Relaxed crystal structures

CaTi5O11 (Pnma), relaxed in HSE06:
{"group": "Pnma", "cell": {"a": 12.015, "b": 17.727, "c": 3.762}, "sites": [["Ca", "4c", 0.1198, 0.25, 0.008], ["Ti", "4c", 0.408, 0.25, 0.9672], ["Ti", "8d", 0.067, 0.0773, 0.5003], ["Ti", "8d", 0.2282, 0.5754, 0.5006], ["O", "4c", 0.4235, 0.25, 0.5035], ["O", "8d", 0.0452, 0.1776, 0.501], ["O", "8d", 0.0791, 0.545, 0.5002], ["O", "8d", 0.1068, 0.0768, 0.0006], ["O", "8d", 0.2089, 0.6747, 0.4992], ["O", "8d", 0.2399, 0.0548, 0.5004]]}

Li2Ti7Nb6O30 (P3), relaxed in HSE06:
{"group": "P3", "cell": {"a": 5.124, "c": 23.275}, "sites": [["Li", "1a", 0, 0, 0.0042], ["Li", "1b", "1/3", "2/3", 0.3943], ["Ti", "1a", 0, 0, 0.1627], ["Ti", "1a", 0, 0, 0.3553], ["Ti", "1a", 0, 0, 0.482], ["Ti", "1a", 0, 0, 0.7506], ["Ti", "1c", "2/3", "1/3", 0.1861], ["Ti", "1c", "2/3", "1/3", 0.452], ["Ti", "1c", "2/3", "1/3", 0.7754], ["Nb", "1a", 0, 0, 0.8757], ["Nb", "1b", "1/3", "2/3", 0.2702], ["Nb", "1b", "1/3", "2/3", 0.667], ["Nb", "1b", "1/3", "2/3", 0.9678], ["Nb", "1c", "2/3", "1/3", 0.0608], ["Nb", "1c", "2/3", "1/3", 0.5789], ["O", "3d", 0.002, 0.3705, 0.0194], ["O", "3d", 0.0048, 0.3375, 0.2168], ["O", "3d", 0.005, 0.3879, 0.6215], ["O", "3d", 0.0063, 0.6666, 0.7204], ["O", "3d", 0.0602, 0.7301, 0.9213], ["O", "3d", 0.0687, 0.7266, 0.3178], ["O", "3d", 0.3104, 0.037, 0.4192], ["O", "3d", 0.3169, 0.076, 0.8135], ["O", "3d", 0.3492, 0.2547, 0.1235], ["O", "3d", 0.3561, 0.2717, 0.5167]]}

YTiSbO6 (P312), relaxed in HSE06:
{"group": "P312", "cell": {"a": 5.154, "c": 4.864}, "sites": [["Y", "1a", 0, 0, 0], ["Ti", "1d", "1/3", "2/3", 0.5], ["Sb", "1f", "2/3", "1/3", 0.5], ["O", "6l", 0.0022, 0.3628, 0.2799]]}

CaTiO3 (R-3), relaxed in HSE06:
{"group": "R-3", "cell": {"a": 5.268, "c": 15.048}, "sites": [["Ca", "6c", 0, 0, 0.3631], ["Ti", "6c", 0, 0, 0.1503], ["O", "18f", 0.3238, 0.0556, 0.2408]]}

YTiSbO6 (Pna21), relaxed in HSE06:
{"group": "Pna2_1", "cell": {"a": 10.935, "b": 5.214, "c": 7.349}, "sites": [["Y", "4a", 0.456, 0.0442, 0.25], ["Ti", "4a", 0.3546, 0.5479, 0.5037], ["Sb", "4a", 0.3602, 0.5437, 0.9928], ["O", "4a", 0.2948, 0.8793, 0.4349], ["O", "4a", 0.2856, 0.876, 0.0639], ["O", "4a", 0.5272, 0.7472, 0.4576], ["O", "4a", 0.5203, 0.7308, 0.0388], ["O", "4a", 0.6183, 0.3264, 0.246], ["O", "4a", 0.3564, 0.4333, 0.2498]]}
